Relaxed crystal structures

InGa2Se4 (Imm2), relaxed in r2SCAN+rVV10:
{"group": "Imm2", "cell": {"a": 11.587, "b": 11.512, "c": 5.584}, "sites": [["In", "2a", 0, 0, 0.1775], ["In", "2b", 0, 0.5, 0.24], ["Ga", "8e", 0.3263, 0.1745, 0.2424], ["Se", "4c", 0.3108, 0, -0.0069], ["Se", "4d", 0, 0.308, 0.9913], ["Se", "8e", 0.1641, 0.1561, 0.4997]]}

InGa7Se11 (P1), relaxed in r2SCAN+rVV10:
{"group": "P1", "cell": {"a": 7.736, "b": 8.664, "c": 8.516, "alpha": 84.25, "beta": 103.12, "gamma": 63.74}, "sites": [["In", "1a", 0.8872, 0.9813, -0.0309], ["Ga", "1a", 0.1698, 0.3819, 0.488], ["Ga", "1a", 0.4272, 0.5517, 0.8241], ["Ga", "1a", 0.6907, 0.7072, 0.1735], ["Ga", "1a", 0.4537, 0.1902, 0.1777], ["Ga", "1a", 0.6746, 0.3779, 0.4828], ["Ga", "1a", 0.925, 0.5455, 0.825], ["Ga", "1a", 0.4532, 0.8659, 0.5305], ["Se", "1a", 0.2338, 0.1544, 0.3286], ["Se", "1a", 0.5049, 0.3148, 0.673], ["Se", "1a", 0.7603, 0.4714, 0.0115], ["Se", "1a", 0.0033, 0.6726, 0.3293], ["Se", "1a", 0.2311, 0.8413, 0.6683], ["Se", "1a", 0.4974, -0.0038, -0.0077], ["Se", "1a", 0.765, 0.1556, 0.3342], ["Se", "1a", 0.0026, 0.3081, 0.6765], ["Se", "1a", 0.2455, 0.501, 0.0083], ["Se", "1a", 0.4674, 0.679, 0.3225], ["Se", "1a", 0.7749, 0.8349, 0.6657]]}

InGa5S8 (Cc), relaxed in r2SCAN+rVV10:
{"group": "Cc", "cell": {"a": 12.541, "b": 6.318, "c": 16.103, "beta": 95.74}, "sites": [["In", "4a", 0.982, 0.9521, 0.004], ["Ga", "4a", 0.0522, 0.1724, 0.2341], ["Ga", "4a", 0.106, 0.6766, 0.3578], ["Ga", "4a", 0.2034, 0.6592, 0.5708], ["Ga", "4a", 0.2718, 0.1781, 0.6789], ["Ga", "4a", 0.3305, 0.6772, 0.7938], ["S", "4a", 0.0358, 0.3242, 0.1096], ["S", "4a", 0.1024, 0.8229, 0.225], ["S", "4a", 0.1613, 0.3264, 0.34], ["S", "4a", 0.2184, 0.8398, 0.452], ["S", "4a", 0.2674, 0.3323, 0.5552], ["S", "4a", 0.3298, 0.8349, 0.6656], ["S", "4a", 0.3849, 0.3276, 0.7856], ["S", "4a", 0.4373, 0.8339, 0.8946]]}

InGa2Se4 (Cc), relaxed in r2SCAN+rVV10:
{"group": "Cc", "cell": {"a": 13.373, "b": 6.664, "c": 16.934, "beta": 96.21}, "sites": [["In", "4a", 0.982, 0.9744, 0.004], ["In", "4a", 0.0423, 0.1748, 0.2354], ["Ga", "4a", 0.0995, 0.6756, 0.3592], ["Ga", "4a", 0.1965, 0.6572, 0.5713], ["Ga", "4a", 0.2605, 0.1844, 0.6837], ["Ga", "4a", 0.3208, 0.6755, 0.7969], ["Se", "4a", 0.0262, 0.3461, 0.1014], ["Se", "4a", 0.0897, 0.7963, 0.2216], ["Se", "4a", 0.159, 0.3245, 0.3532], ["Se", "4a", 0.2088, 0.8516, 0.454], ["Se", "4a", 0.2689, 0.3348, 0.5588], ["Se", "4a", 0.3188, 0.8387, 0.6685], ["Se", "4a", 0.3689, 0.3224, 0.7962], ["Se", "4a", 0.4311, 0.8406, 0.8959]]}

InGa2Se4 (Cc), relaxed in r2SCAN:
{"group": "Cc", "cell": {"a": 13.508, "b": 6.748, "c": 17.202, "beta": 96.58}, "sites": [["In", "4a", 0.982, 0.9855, 0.004], ["In", "4a", 0.0454, 0.1726, 0.2366], ["Ga", "4a", 0.102, 0.673, 0.3606], ["Ga", "4a", 0.1973, 0.6571, 0.574], ["Ga", "4a", 0.2621, 0.1855, 0.6855], ["Ga", "4a", 0.323, 0.6762, 0.7964], ["Se", "4a", 0.0288, 0.3434, 0.1046], ["Se", "4a", 0.094, 0.7983, 0.2256], ["Se", "4a", 0.1626, 0.3263, 0.3519], ["Se", "4a", 0.208, 0.8452, 0.4568], ["Se", "4a", 0.2675, 0.3361, 0.5623], ["Se", "4a", 0.3184, 0.8414, 0.67], ["Se", "4a", 0.3721, 0.3272, 0.7947], ["Se", "4a", 0.4333, 0.8418, 0.8937]]}

InGa2Se3S (Cc), relaxed in r2SCAN+rVV10:
{"group": "Cc", "cell": {"a": 13.34, "b": 6.601, "c": 16.616, "beta": 95.64}, "sites": [["In", "4a", 0.982, 0.9787, 0.004], ["In", "4a", 0.0555, 0.1705, 0.236], ["Ga", "4a", 0.1126, 0.6694, 0.361], ["Ga", "4a", 0.2081, 0.6581, 0.567], ["Ga", "4a", 0.2717, 0.196, 0.679], ["Ga", "4a", 0.3322, 0.6867, 0.7954], ["Se", "4a", 0.0383, 0.3483, 0.1006], ["Se", "4a", 0.1016, 0.7888, 0.2204], ["Se", "4a", 0.1716, 0.3144, 0.3563], ["S", "4a", 0.2164, 0.8356, 0.4518], ["S", "4a", 0.2811, 0.3499, 0.5603], ["Se", "4a", 0.3296, 0.8473, 0.6634], ["Se", "4a", 0.3789, 0.3301, 0.7943], ["Se", "4a", 0.4421, 0.851, 0.8964]]}

InGa2Se3S (Cc), no spin, relaxed in r2SCAN+rVV10:
{"group": "Cc", "cell": {"a": 13.189, "b": 6.532, "c": 16.9, "beta": 96.88}, "sites": [["In", "4a", 0.982, 0.9615, 0.004], ["In", "4a", 0.043, 0.18, 0.2342], ["Ga", "4a", 0.108, 0.6823, 0.3614], ["Ga", "4a", 0.2042, 0.6625, 0.5744], ["Ga", "4a", 0.266, 0.1779, 0.6849], ["Ga", "4a", 0.3252, 0.67, 0.7938], ["Se", "4a", 0.0299, 0.3472, 0.0989], ["Se", "4a", 0.094, 0.796, 0.2223], ["Se", "4a", 0.1643, 0.3239, 0.3529], ["Se", "4a", 0.2227, 0.8536, 0.4567], ["Se", "4a", 0.2748, 0.3326, 0.5603], ["S", "4a", 0.3168, 0.838, 0.673], ["S", "4a", 0.3722, 0.3282, 0.7882], ["Se", "4a", 0.4365, 0.8348, 0.8946]]}

InGa2Se4 (P-3m1), relaxed in r2SCAN+rVV10:
{"group": "P-3m1", "cell": {"a": 3.885, "c": 27.189}, "sites": [["Ga", "2c", 0, 0, 0.0446], ["Se", "2d", "1/3", "2/3", 0.0849], ["Se", "2d", "1/3", "2/3", 0.7975], ["Ga", "2c", 0, 0, 0.2423], ["Se", "2c", 0, 0, 0.3277], ["In", "2d", "1/3", "2/3", 0.3912], ["Se", "2d", "1/3", "2/3", 0.5581]]}

InGa2Se4 (Cc), relaxed in r2SCAN+rVV10:
{"group": "Cc", "cell": {"a": 17.418, "b": 6.692, "c": 13.444, "beta": 103.79}, "sites": [["In", "4a", 0.998, 0.0076, 0.0665], ["In", "4a", 0.8223, 0.4185, 0.48], ["Ga", "4a", 0.9386, 0.4172, 0.2482], ["Ga", "4a", 0.7697, 0.916, 0.6004], ["Ga", "4a", 0.7153, 0.4269, 0.7095], ["Ga", "4a", 0.6478, 0.9197, 0.81], ["Se", "4a", 0.9597, 0.5716, 0.0974], ["Se", "4a", 0.8951, 0.0748, 0.2178], ["Se", "4a", 0.8441, 0.6143, 0.3204], ["Se", "4a", 0.7804, 0.0493, 0.4335], ["Se", "4a", 0.7089, 0.5926, 0.5458], ["Se", "4a", 0.6633, 0.0934, 0.6526], ["Se", "4a", 0.6152, 0.5738, 0.7781], ["Se", "4a", 0.5549, 0.0827, 0.8826]]}
